Relaxed structures from a DFT study of SiH4 adsorbed on bare hexagonal La2O3(0001)

They can include metastable forms and reference structures, such as a clean host or a free molecule. Learned potentials proposed many of the starting structures, and made any amorphous part.

A slab (H4La36O54Si), relaxed in r2SCAN+rVV10 with the first 45 atoms held:
95
Lattice="11.7859 0 0 -5.893 10.2069 0 0 0 27" pbc="T T F"
O 1.963 1.134 5
O 5.891 1.134 5
O 9.82 1.134 5
O -0.001 4.536 5
O 3.927 4.536 5
O 7.856 4.536 5
O -1.966 7.938 5
O 1.963 7.938 5
O 5.891 7.938 5
La -0.001 2.267 5.603
La 3.928 2.267 5.603
La 7.856 2.267 5.603
La -1.965 5.67 5.603
La 1.963 5.67 5.603
La 5.892 5.67 5.603
La -3.93 9.072 5.603
La -0.001 9.072 5.603
La 3.928 9.072 5.603
O 3.926 0 7.106
O 7.855 0 7.106
O 11.784 0 7.106
O 1.962 3.402 7.106
O 5.891 3.402 7.106
O 9.819 3.402 7.106
O -0.002 6.805 7.106
O 3.926 6.805 7.106
O 7.855 6.805 7.106
La 1.96 1.131 8.585
La 5.888 1.131 8.585
La 9.817 1.131 8.585
La -0.005 4.533 8.585
La 3.924 4.533 8.585
La 7.853 4.533 8.585
La -1.969 7.936 8.585
La 1.96 7.936 8.585
La 5.888 7.936 8.585
O -0.004 2.265 9.241
O 3.924 2.265 9.241
O 7.853 2.265 9.241
O -1.968 5.668 9.241
O 1.96 5.668 9.241
O 5.889 5.668 9.241
O -3.933 9.07 9.241
O -0.004 9.07 9.241
O 3.924 9.07 9.241
O 1.979 1.121 11.027
O 5.888 1.132 11.039
O 9.809 1.126 11.009
O 7.876 4.523 11.015
O -0.003 4.553 11.027
O -1.977 7.93 11.024
O 1.961 7.935 11.04
O 5.891 7.96 11.016
O 3.899 4.518 11.052
La 0 2.267 11.688
La 3.924 2.257 11.696
La 7.859 2.271 11.669
La -1.974 5.669 11.686
La 1.953 5.671 11.695
La 5.895 5.67 11.689
La -3.934 9.064 11.686
La -0.017 9.062 11.673
La 3.934 9.072 11.67
O 5.947 3.445 13.141
O -0.031 6.832 13.145
O 3.992 6.828 13.142
O 7.783 6.76 13.108
O -1.954 10.165 13.145
O 7.884 0.015 13.185
O -0.035 0.104 13.198
O -1.89 3.32 13.199
O 1.859 3.341 13.217
La 5.927 1.117 14.639
La 9.772 1.105 14.641
La -1.946 7.948 14.631
La 1.968 7.975 14.639
La 2.022 1.074 14.679
La 3.909 4.524 14.692
La 7.813 4.529 14.669
La -0.023 4.614 14.679
La 5.865 7.903 14.669
O 3.987 2.244 15.128
O 1.973 5.732 15.129
O -2.011 5.693 15.151
O -3.932 9.019 15.15
O 7.856 2.262 15.266
O 5.861 5.652 15.307
O 0.005 9.075 15.263
O 3.923 9.073 15.266
O -0.06 2.232 15.584
H 1.969 3.406 16.939
H 1.495 1.264 17.008
H -0.125 4.061 17.008
Si 0.655 2.646 17.069
H 0.106 2.328 18.418

A slab (H4La36O54Si), relaxed in r2SCAN+rVV10 with the first 45 atoms held:
95
Lattice="11.7859 0 0 -5.893 10.2069 0 0 0 27" pbc="T T F"
O 1.963 1.134 5
O 5.891 1.134 5
O 9.82 1.134 5
O -0.001 4.536 5
O 3.927 4.536 5
O 7.856 4.536 5
O -1.966 7.938 5
O 1.963 7.938 5
O 5.891 7.938 5
La -0.001 2.267 5.603
La 3.928 2.267 5.603
La 7.856 2.267 5.603
La -1.965 5.67 5.603
La 1.963 5.67 5.603
La 5.892 5.67 5.603
La -3.93 9.072 5.603
La -0.001 9.072 5.603
La 3.928 9.072 5.603
O 3.926 0 7.106
O 7.855 0 7.106
O 11.784 0 7.106
O 1.962 3.402 7.106
O 5.891 3.402 7.106
O 9.819 3.402 7.106
O -0.002 6.805 7.106
O 3.926 6.805 7.106
O 7.855 6.805 7.106
La 1.96 1.131 8.585
La 5.888 1.131 8.585
La 9.817 1.131 8.585
La -0.005 4.533 8.585
La 3.924 4.533 8.585
La 7.853 4.533 8.585
La -1.969 7.936 8.585
La 1.96 7.936 8.585
La 5.888 7.936 8.585
O -0.004 2.265 9.241
O 3.924 2.265 9.241
O 7.853 2.265 9.241
O -1.968 5.668 9.241
O 1.96 5.668 9.241
O 5.889 5.668 9.241
O -3.933 9.07 9.241
O -0.004 9.07 9.241
O 3.924 9.07 9.241
O 1.956 1.129 11.023
O 5.893 1.129 11.022
O 9.817 1.128 11.037
O 0.002 4.53 11.021
O 3.924 4.538 11.022
O 7.847 4.53 11.021
O -1.969 7.943 11.021
O 1.963 7.938 11.037
O 5.885 7.938 11.037
La 0.001 2.27 11.681
La 3.924 2.265 11.696
La 7.848 2.27 11.681
La -1.968 5.668 11.681
La 1.958 5.661 11.681
La 5.891 5.661 11.681
La -3.926 9.071 11.681
La -0.011 9.072 11.681
La 3.924 9.07 11.678
O -1.969 3.425 13.147
O -3.91 6.789 13.146
O -0.027 6.789 13.146
O 0.011 0.006 13.172
O 3.925 0.02 13.165
O 7.838 0.006 13.172
O 1.98 3.388 13.165
O 5.869 3.388 13.165
O 3.925 6.784 13.172
La 9.818 1.129 14.65
La 1.963 7.937 14.649
La 5.886 7.937 14.65
La 1.89 1.091 14.674
La 5.959 1.091 14.675
La -0.014 4.539 14.662
La 7.863 4.539 14.662
La 3.925 4.614 14.674
La -1.968 7.925 14.662
O -0.027 2.268 15.231
O 7.876 2.268 15.232
O 1.946 5.686 15.231
O 5.903 5.686 15.232
O -3.942 9.049 15.231
O 0.005 9.048 15.231
O 3.924 9.07 15.238
O 3.925 2.265 15.331
O -1.968 5.668 15.272
H 2.59 1.496 17.103
H 5.258 1.495 17.103
Si 3.924 2.265 17.142
H 3.924 3.806 17.103
H 3.924 2.266 18.664
